Relaxed structures from a DFT study of Nb on Mo's site at the stacking fault on (110) in MoSi2 (I4/mmm)

They can include metastable forms and reference structures, such as a clean host or a free molecule. Learned potentials proposed many of the starting structures, and made any amorphous part.

A guest at one site (Mo43NbSi88), relaxed in r2SCAN:
132
Lattice="9.035 0 0 4.4965 7.8366 0 -2.2587 0 24.8242" pbc="T T T"
Si 1.115 0.645 1.174
Si 5.632 0.645 1.174
Mo 3.383 1.959 1.172
Mo 7.9 1.959 1.171
Si 5.651 3.272 1.174
Si 10.168 3.272 1.174
Si 3.363 4.564 1.174
Si 7.881 4.564 1.174
Mo 5.631 5.877 1.172
Mo 10.149 5.877 1.172
Si 7.899 7.191 1.174
Si 12.417 7.191 1.174
Mo 0 -0.001 3.433
Mo 4.518 0 3.434
Si 2.268 1.313 3.436
Si 6.786 1.314 3.437
Si 4.498 2.604 3.436
Si 9.015 2.604 3.437
Mo 2.249 3.918 3.434
Mo 6.767 3.918 3.433
Si 4.517 5.232 3.438
Si 9.035 5.232 3.437
Si 6.745 6.522 3.438
Si 11.263 6.522 3.437
Si 1.113 0.644 5.7
Si 5.63 0.644 5.7
Mo 3.383 1.959 5.693
Mo 7.9 1.959 5.697
Si 5.653 3.274 5.7
Si 10.171 3.274 5.7
Si 3.361 4.562 5.7
Si 7.88 4.563 5.701
Mo 5.631 5.877 5.698
Mo 10.149 5.877 5.697
Si 7.902 7.192 5.7
Si 12.418 7.19 5.701
Si 2.266 1.307 7.954
Si 6.79 1.311 7.961
Si 4.5 2.61 7.954
Si 9.011 2.606 7.962
Mo 2.245 3.922 7.96
Mo 6.773 3.923 7.96
Si 4.52 5.229 7.963
Si 9.038 5.229 7.963
Si 6.743 6.525 7.963
Si 11.26 6.525 7.963
Mo 4.489 7.83 7.96
Mo 9.018 7.832 7.96
Si 1.139 0.641 10.211
Si 5.671 0.641 10.216
Nb 3.383 1.959 10.226
Mo 7.901 1.959 10.214
Si 1.095 3.277 10.216
Si 5.627 3.276 10.21
Si 3.393 4.572 10.224
Si 7.909 4.565 10.215
Mo 5.631 5.877 10.218
Mo 10.149 5.877 10.217
Si 3.354 7.189 10.215
Si 7.869 7.183 10.223
Si 3.407 0.627 12.443
Si 7.918 0.649 12.433
Mo 1.11 1.963 12.444
Mo 5.655 1.956 12.444
Si 3.358 3.292 12.442
Si 7.882 3.27 12.433
Si 5.654 4.562 12.433
Si 10.163 4.568 12.435
Mo 3.37 5.891 12.444
Mo 7.891 5.864 12.444
Si 5.608 7.193 12.432
Si 10.133 7.187 12.434
Mo 2.26 0.001 14.678
Mo 6.776 0 14.687
Si 0.01 1.314 14.684
Si 4.532 1.311 14.682
Si 2.233 2.608 14.683
Si 6.755 2.606 14.684
Mo 4.506 3.919 14.678
Mo 9.024 3.92 14.687
Si 2.259 5.232 14.686
Si 6.778 5.228 14.685
Si 4.484 6.528 14.685
Si 9.003 6.524 14.686
Si -1.146 0.645 16.946
Si 3.371 0.645 16.945
Mo 1.125 1.958 16.946
Mo 5.641 1.961 16.947
Si 3.394 3.274 16.945
Si 7.911 3.274 16.946
Si 1.102 4.563 16.947
Si 5.62 4.564 16.948
Mo 3.373 5.877 16.947
Mo 7.889 5.879 16.947
Si 5.642 7.192 16.948
Si 10.16 7.193 16.947
Mo 2.259 0 19.21
Mo 6.776 0 19.21
Si 0.01 1.314 19.209
Si 4.527 1.314 19.209
Si 2.238 2.605 19.209
Si 6.755 2.605 19.209
Mo 4.507 3.919 19.211
Mo 9.024 3.919 19.21
Si 2.258 5.233 19.209
Si 6.775 5.233 19.21
Si 4.486 6.523 19.21
Si 9.004 6.523 19.21
Si -1.144 0.646 21.472
Si 3.373 0.646 21.472
Mo 1.124 1.959 21.472
Mo 5.642 1.959 21.472
Si 3.392 3.273 21.472
Si 7.91 3.273 21.472
Si 1.104 4.564 21.472
Si 5.622 4.564 21.472
Mo 3.372 5.878 21.472
Mo 7.89 5.877 21.472
Si 5.64 7.191 21.472
Si 10.158 7.191 21.472
Mo 2.259 0 23.734
Mo 6.776 0 23.734
Si 0.009 1.314 23.735
Si 4.527 1.314 23.735
Si 2.239 2.605 23.735
Si 6.756 2.605 23.735
Mo 4.507 3.918 23.734
Mo 9.024 3.918 23.734
Si 2.258 5.232 23.735
Si 6.775 5.232 23.735
Si 4.487 6.523 23.735
Si 9.005 6.523 23.735

A guest at one site (Mo43NbSi88), relaxed in r2SCAN:
132
Lattice="9.035 0 0 4.4965 7.8366 0 -2.2587 0 24.8242" pbc="T T T"
Si 1.115 0.646 1.173
Si 5.632 0.645 1.175
Mo 3.383 1.959 1.169
Mo 7.901 1.959 1.169
Si 5.651 3.273 1.174
Si 10.168 3.272 1.175
Si 3.363 4.564 1.175
Si 7.88 4.564 1.174
Mo 5.631 5.878 1.169
Mo 10.148 5.877 1.169
Si 7.899 7.191 1.175
Si 12.416 7.19 1.173
Mo 0 0 3.429
Mo 4.518 0 3.432
Si 2.269 1.313 3.439
Si 6.786 1.314 3.438
Si 4.498 2.605 3.439
Si 9.014 2.605 3.438
Mo 2.248 3.918 3.432
Mo 6.766 3.918 3.43
Si 4.518 5.232 3.438
Si 9.034 5.231 3.439
Si 6.746 6.522 3.438
Si 11.263 6.523 3.439
Si 1.116 0.647 5.694
Si 5.629 0.644 5.703
Mo 3.388 1.963 5.696
Mo 7.894 1.968 5.692
Si 5.653 3.274 5.7
Si 10.17 3.274 5.703
Si 3.362 4.562 5.703
Si 7.879 4.562 5.7
Mo 5.637 5.868 5.692
Mo 10.144 5.873 5.696
Si 7.903 7.192 5.703
Si 12.416 7.189 5.694
Nb 0 -0.001 7.985
Mo 4.518 -0.001 7.976
Si 2.274 1.313 7.964
Si 6.777 1.318 7.966
Si 4.493 2.605 7.966
Si 9.012 2.616 7.967
Mo 2.248 3.918 7.977
Mo 6.766 3.918 7.977
Si 4.52 5.22 7.967
Si 9.039 5.231 7.966
Si 6.755 6.517 7.967
Si 11.258 6.523 7.964
Si 1.159 0.648 10.225
Si 5.659 0.649 10.219
Mo 3.391 1.962 10.23
Mo 7.893 1.972 10.237
Si 1.101 3.273 10.215
Si 5.623 3.27 10.218
Si 3.396 4.563 10.215
Si 7.909 4.566 10.219
Mo 5.639 5.864 10.237
Mo 10.141 5.875 10.23
Si 3.337 7.188 10.224
Si 7.873 7.187 10.218
Si 3.406 0.645 12.434
Si 7.918 0.647 12.432
Mo 1.125 1.959 12.435
Mo 5.64 1.958 12.444
Si 3.362 3.274 12.432
Si 7.876 3.277 12.432
Si 5.655 4.56 12.432
Si 10.169 4.563 12.433
Mo 3.371 5.878 12.435
Mo 7.891 5.879 12.444
Si 5.613 7.19 12.431
Si 10.125 7.192 12.433
Mo 2.258 0.001 14.677
Mo 6.777 0 14.677
Si 0.013 1.311 14.681
Si 4.529 1.311 14.683
Si 2.236 2.607 14.682
Si 6.754 2.607 14.683
Mo 4.506 3.92 14.676
Mo 9.025 3.918 14.676
Si 2.26 5.231 14.682
Si 6.778 5.23 14.683
Si 4.483 6.526 14.681
Si 9.002 6.526 14.683
Si -1.146 0.645 16.945
Si 3.371 0.645 16.945
Mo 1.124 1.96 16.943
Mo 5.641 1.96 16.942
Si 3.394 3.274 16.945
Si 7.912 3.274 16.945
Si 1.102 4.563 16.945
Si 5.619 4.563 16.945
Mo 3.372 5.878 16.942
Mo 7.89 5.878 16.942
Si 5.642 7.193 16.944
Si 10.16 7.193 16.945
Mo 2.259 0 19.206
Mo 6.776 0 19.206
Si 0.01 1.314 19.208
Si 4.527 1.314 19.208
Si 2.238 2.605 19.208
Si 6.755 2.605 19.208
Mo 4.507 3.918 19.206
Mo 9.024 3.919 19.207
Si 2.258 5.233 19.208
Si 6.776 5.233 19.208
Si 4.486 6.523 19.208
Si 9.004 6.523 19.208
Si -1.144 0.646 21.471
Si 3.373 0.646 21.471
Mo 1.124 1.959 21.469
Mo 5.642 1.959 21.469
Si 3.392 3.273 21.471
Si 7.91 3.273 21.471
Si 1.104 4.564 21.471
Si 5.622 4.564 21.471
Mo 3.372 5.878 21.469
Mo 7.89 5.878 21.469
Si 5.64 7.191 21.471
Si 10.158 7.191 21.471
Mo 2.259 0 23.731
Mo 6.776 0 23.731
Si 0.009 1.314 23.735
Si 4.527 1.314 23.735
Si 2.239 2.605 23.735
Si 6.756 2.605 23.735
Mo 4.507 3.918 23.731
Mo 9.024 3.918 23.731
Si 2.258 5.232 23.735
Si 6.775 5.232 23.735
Si 4.487 6.523 23.735
Si 9.004 6.523 23.735

A guest at one site (Mo43NbSi88), relaxed in r2SCAN:
132
Lattice="9.035 0 0 4.4965 7.8366 0 -2.2587 0 24.8242" pbc="T T T"
Si 1.115 0.646 1.175
Si 5.632 0.645 1.174
Mo 3.383 1.959 1.163
Mo 7.9 1.959 1.166
Si 5.651 3.272 1.175
Si 10.168 3.273 1.174
Si 3.363 4.564 1.174
Si 7.881 4.564 1.175
Mo 5.631 5.877 1.166
Mo 10.149 5.877 1.163
Si 7.9 7.19 1.174
Si 12.416 7.19 1.174
Si 2.265 1.311 3.429
Si 6.787 1.313 3.439
Si 4.501 2.606 3.43
Si 9.014 2.604 3.439
Mo 2.242 3.928 3.424
Mo 6.771 3.921 3.429
Si 4.517 5.233 3.439
Si 9.035 5.232 3.436
Si 6.745 6.522 3.439
Si 11.263 6.522 3.437
Mo 4.491 7.833 3.429
Mo 9.02 7.826 3.424
Si 1.112 0.644 5.703
Si 5.64 0.639 5.703
Nb 3.383 1.959 5.709
Mo 7.9 1.959 5.709
Si 5.654 3.274 5.703
Si 10.161 3.279 5.703
Si 3.361 4.573 5.703
Si 7.876 4.561 5.703
Mo 5.631 5.877 5.71
Mo 10.149 5.877 5.71
Si 7.901 7.182 5.703
Si 12.421 7.193 5.703
Si 2.267 1.308 7.977
Si 6.79 1.31 7.967
Si 4.499 2.61 7.978
Si 9.011 2.607 7.967
Mo 2.243 3.927 7.998
Mo 6.771 3.921 7.99
Si 4.52 5.231 7.967
Si 9.036 5.23 7.97
Si 6.743 6.523 7.968
Si 11.261 6.524 7.97
Mo 4.491 7.833 7.99
Mo 9.019 7.826 7.998
Si 1.146 0.647 10.217
Si 5.666 0.646 10.217
Mo 3.383 1.959 10.234
Mo 7.901 1.959 10.229
Si 1.1 3.272 10.217
Si 5.62 3.271 10.217
Si 3.396 4.565 10.218
Si 7.913 4.565 10.217
Mo 5.632 5.877 10.229
Mo 10.149 5.877 10.232
Si 3.35 7.189 10.217
Si 7.866 7.189 10.217
Si 3.404 0.645 12.433
Si 7.922 0.645 12.432
Mo 1.124 1.959 12.436
Mo 5.642 1.959 12.436
Si 3.362 3.273 12.432
Si 7.879 3.273 12.432
Si 5.652 4.564 12.433
Si 10.17 4.563 12.432
Mo 3.372 5.877 12.436
Mo 7.889 5.878 12.436
Si 5.61 7.191 12.433
Si 10.127 7.192 12.432
Mo 2.259 0.001 14.674
Mo 6.776 0 14.674
Si 0.012 1.312 14.682
Si 4.53 1.312 14.682
Si 2.236 2.607 14.682
Si 6.753 2.607 14.682
Mo 4.507 3.919 14.674
Mo 9.025 3.919 14.674
Si 2.261 5.23 14.682
Si 6.778 5.23 14.682
Si 4.484 6.526 14.682
Si 9.001 6.525 14.682
Si -1.146 0.645 16.944
Si 3.371 0.645 16.944
Mo 1.124 1.959 16.94
Mo 5.642 1.959 16.94
Si 3.394 3.274 16.944
Si 7.912 3.274 16.944
Si 1.102 4.563 16.944
Si 5.619 4.563 16.944
Mo 3.372 5.878 16.94
Mo 7.89 5.878 16.939
Si 5.643 7.193 16.944
Si 10.16 7.193 16.944
Mo 2.259 0 19.203
Mo 6.776 0 19.204
Si 0.01 1.314 19.207
Si 4.528 1.314 19.207
Si 2.238 2.605 19.207
Si 6.755 2.605 19.207
Mo 4.507 3.919 19.204
Mo 9.024 3.919 19.203
Si 2.258 5.233 19.207
Si 6.776 5.233 19.207
Si 4.486 6.523 19.207
Si 9.004 6.523 19.207
Si -1.144 0.646 21.471
Si 3.373 0.646 21.471
Mo 1.124 1.959 21.465
Mo 5.642 1.959 21.466
Si 3.392 3.273 21.471
Si 7.91 3.273 21.471
Si 1.104 4.564 21.471
Si 5.622 4.564 21.471
Mo 3.372 5.878 21.466
Mo 7.89 5.878 21.466
Si 5.641 7.191 21.471
Si 10.158 7.191 21.471
Mo 2.259 0 23.728
Mo 6.776 0 23.728
Si 0.009 1.313 23.733
Si 4.527 1.314 23.735
Si 2.239 2.605 23.733
Si 6.756 2.605 23.735
Mo 4.507 3.919 23.728
Mo 9.025 3.918 23.728
Si 2.258 5.232 23.735
Si 6.775 5.232 23.734
Si 4.487 6.523 23.735
Si 9.004 6.523 23.734

A guest at one site (Mo43NbSi88), relaxed in r2SCAN:
132
Lattice="9.035 0 0 4.4965 7.8366 0 -2.2587 0 24.8242" pbc="T T T"
Si 1.114 0.645 1.176
Si 5.641 0.64 1.176
Nb 3.383 1.959 1.177
Mo 7.9 1.959 1.177
Si 5.652 3.273 1.176
Si 10.16 3.277 1.175
Si 3.363 4.573 1.176
Si 7.879 4.563 1.176
Mo 5.631 5.877 1.177
Mo 10.149 5.877 1.177
Si 7.9 7.181 1.176
Si 12.419 7.192 1.176
Si 6.787 1.313 3.44
Si 9.014 2.605 3.441
Si 4.517 5.233 3.44
Si 9.035 5.232 3.442
Si 6.746 6.521 3.441
Si 11.263 6.522 3.443
Si 2.265 1.311 3.45
Si 4.501 2.606 3.451
Mo 2.242 3.929 3.461
Mo 6.771 3.921 3.455
Mo 4.491 7.833 3.455
Mo 9.02 7.826 3.461
Si 1.113 0.644 5.704
Si 5.631 0.643 5.705
Mo 3.383 1.959 5.724
Mo 7.901 1.959 5.72
Si 5.653 3.273 5.704
Si 10.171 3.274 5.705
Si 3.361 4.563 5.705
Si 7.88 4.563 5.705
Mo 5.631 5.877 5.72
Mo 10.149 5.877 5.723
Si 7.902 7.191 5.705
Si 12.418 7.191 5.705
Mo 4.517 0 7.986
Si 2.271 1.311 7.969
Si 6.788 1.311 7.968
Si 4.495 2.607 7.969
Si 9.012 2.606 7.968
Mo 2.248 3.917 7.986
Mo 6.766 3.918 7.986
Si 4.519 5.229 7.968
Si 9.037 5.229 7.968
Si 6.743 6.525 7.968
Si 11.261 6.525 7.968
Mo 4.496 7.836 7.986
Si 1.146 0.646 10.217
Si 5.663 0.647 10.217
Mo 3.383 1.959 10.224
Mo 7.901 1.959 10.223
Si 1.102 3.272 10.217
Si 5.62 3.272 10.217
Si 3.394 4.565 10.217
Si 7.912 4.565 10.217
Mo 5.631 5.877 10.223
Mo 10.149 5.877 10.223
Si 3.351 7.19 10.217
Si 7.868 7.19 10.217
Si 3.404 0.646 12.432
Si 7.921 0.646 12.432
Mo 1.124 1.959 12.43
Mo 5.641 1.959 12.43
Si 3.361 3.272 12.431
Si 7.879 3.272 12.431
Si 5.652 4.565 12.432
Si 10.17 4.564 12.432
Mo 3.372 5.877 12.43
Mo 7.89 5.877 12.43
Si 5.61 7.191 12.431
Si 10.127 7.191 12.431
Mo 2.259 0.001 14.668
Mo 6.776 0.001 14.668
Si 0.012 1.312 14.68
Si 4.53 1.312 14.68
Si 2.236 2.607 14.68
Si 6.753 2.607 14.681
Mo 4.507 3.919 14.668
Mo 9.024 3.919 14.668
Si 2.26 5.23 14.68
Si 6.778 5.23 14.68
Si 4.484 6.526 14.681
Si 9.001 6.525 14.68
Si -1.146 0.645 16.943
Si 3.371 0.645 16.943
Mo 1.124 1.96 16.933
Mo 5.641 1.96 16.933
Si 3.394 3.274 16.943
Si 7.912 3.274 16.943
Si 1.102 4.563 16.943
Si 5.619 4.563 16.943
Mo 3.372 5.878 16.933
Mo 7.89 5.878 16.933
Si 5.642 7.193 16.943
Si 10.16 7.193 16.943
Mo 2.258 0.001 19.197
Mo 6.776 0 19.197
Si 0.01 1.314 19.205
Si 4.527 1.314 19.206
Si 2.238 2.605 19.205
Si 6.755 2.605 19.206
Mo 4.507 3.919 19.197
Mo 9.024 3.918 19.197
Si 2.258 5.232 19.206
Si 6.776 5.233 19.206
Si 4.486 6.523 19.206
Si 9.003 6.523 19.206
Si -1.144 0.646 21.47
Si 3.374 0.645 21.47
Mo 1.124 1.959 21.456
Mo 5.642 1.959 21.46
Si 3.392 3.273 21.47
Si 7.909 3.274 21.47
Si 1.104 4.565 21.47
Si 5.623 4.565 21.47
Mo 3.372 5.878 21.46
Mo 7.89 5.878 21.456
Si 5.641 7.191 21.47
Si 10.157 7.191 21.47
Si 0.006 1.312 23.725
Si 4.527 1.313 23.735
Si 2.242 2.607 23.725
Si 6.756 2.605 23.735
Mo 4.512 3.921 23.722
Mo 9.019 3.929 23.717
Si 2.257 5.233 23.735
Si 6.775 5.232 23.733
Si 4.487 6.522 23.735
Si 9.004 6.523 23.733
Mo 6.761 7.826 23.717
Mo 11.267 7.834 23.722

A guest at one site (Mo43NbSi88), relaxed in r2SCAN:
132
Lattice="9.035 0 0 4.4965 7.8366 0 -2.2587 0 24.8242" pbc="T T T"
Si 1.114 0.646 1.177
Si 5.636 0.647 1.186
Mo 3.377 1.969 1.196
Mo 7.906 1.962 1.19
Si 5.651 3.273 1.176
Si 10.169 3.273 1.178
Si 3.363 4.564 1.179
Si 7.881 4.563 1.177
Mo 5.626 5.874 1.19
Mo 10.155 5.867 1.196
Si 7.896 7.189 1.186
Si 12.417 7.19 1.176
Si 2.269 1.314 3.441
Si 6.787 1.314 3.441
Si 4.496 2.605 3.442
Si 9.015 2.605 3.441
Si 4.516 5.231 3.441
Si 9.035 5.231 3.442
Si 6.745 6.522 3.441
Si 11.263 6.522 3.442
Mo 0 0 3.453
Mo 4.518 0 3.457
Mo 2.249 3.918 3.456
Mo 6.766 3.918 3.453
Si 1.113 0.644 5.704
Si 5.631 0.644 5.706
Mo 3.383 1.958 5.717
Mo 7.901 1.959 5.717
Si 5.653 3.273 5.704
Si 10.171 3.274 5.705
Si 3.361 4.562 5.705
Si 7.879 4.562 5.704
Mo 5.631 5.877 5.717
Mo 10.149 5.878 5.717
Si 7.901 7.192 5.706
Si 12.419 7.192 5.705
Mo 0 -0.001 7.983
Mo 4.517 -0.001 7.983
Si 2.271 1.311 7.967
Si 6.789 1.311 7.967
Si 4.495 2.606 7.968
Si 9.012 2.606 7.967
Mo 2.248 3.918 7.983
Mo 6.766 3.918 7.983
Si 4.519 5.229 7.967
Si 9.037 5.23 7.967
Si 6.743 6.525 7.967
Si 11.26 6.525 7.968
Si 1.146 0.646 10.217
Si 5.663 0.646 10.217
Mo 3.383 1.959 10.22
Mo 7.901 1.959 10.22
Si 1.103 3.272 10.216
Si 5.62 3.272 10.216
Si 3.394 4.565 10.217
Si 7.911 4.565 10.217
Mo 5.631 5.877 10.22
Mo 10.149 5.877 10.22
Si 3.351 7.19 10.216
Si 7.869 7.19 10.216
Si 3.404 0.646 12.431
Si 7.922 0.647 12.431
Mo 1.124 1.959 12.427
Mo 5.641 1.959 12.427
Si 3.361 3.272 12.43
Si 7.879 3.272 12.43
Si 5.652 4.565 12.431
Si 10.17 4.565 12.431
Mo 3.372 5.877 12.427
Mo 7.89 5.877 12.427
Si 5.61 7.19 12.43
Si 10.127 7.19 12.43
Mo 2.259 0.001 14.664
Mo 6.776 0.001 14.665
Si 0.012 1.312 14.68
Si 4.53 1.312 14.68
Si 2.236 2.607 14.68
Si 6.753 2.607 14.68
Mo 4.507 3.919 14.665
Mo 9.025 3.919 14.664
Si 2.26 5.23 14.68
Si 6.778 5.23 14.68
Si 4.484 6.526 14.68
Si 9.001 6.526 14.68
Si -1.146 0.645 16.943
Si 3.371 0.645 16.941
Mo 1.124 1.959 16.93
Mo 5.642 1.96 16.93
Si 3.394 3.274 16.943
Si 7.912 3.274 16.942
Si 1.102 4.563 16.942
Si 5.619 4.563 16.943
Mo 3.372 5.878 16.93
Mo 7.889 5.878 16.93
Si 5.642 7.192 16.941
Si 10.16 7.193 16.943
Mo 2.258 0 19.19
Mo 6.776 0 19.194
Si 0.01 1.315 19.205
Si 4.527 1.314 19.206
Si 2.237 2.605 19.206
Si 6.756 2.605 19.206
Mo 4.507 3.919 19.194
Mo 9.024 3.919 19.191
Si 2.257 5.232 19.206
Si 6.776 5.232 19.205
Si 4.486 6.523 19.206
Si 9.004 6.522 19.206
Si -1.145 0.647 21.471
Si 3.377 0.648 21.461
Mo 1.118 1.97 21.451
Mo 5.647 1.962 21.457
Si 3.392 3.274 21.471
Si 7.91 3.273 21.469
Si 1.104 4.564 21.469
Si 5.622 4.563 21.471
Mo 3.367 5.875 21.457
Mo 7.896 5.867 21.451
Si 5.637 7.189 21.461
Si 10.158 7.191 21.471
Nb 2.259 0 23.736
Mo 6.776 0 23.736
Si 0.001 1.319 23.736
Si 4.528 1.314 23.736
Si 2.238 2.614 23.736
Si 6.754 2.604 23.736
Mo 4.507 3.918 23.736
Mo 9.024 3.918 23.736
Si 2.26 5.233 23.736
Si 6.775 5.222 23.736
Si 4.486 6.522 23.736
Si 9.013 6.518 23.736
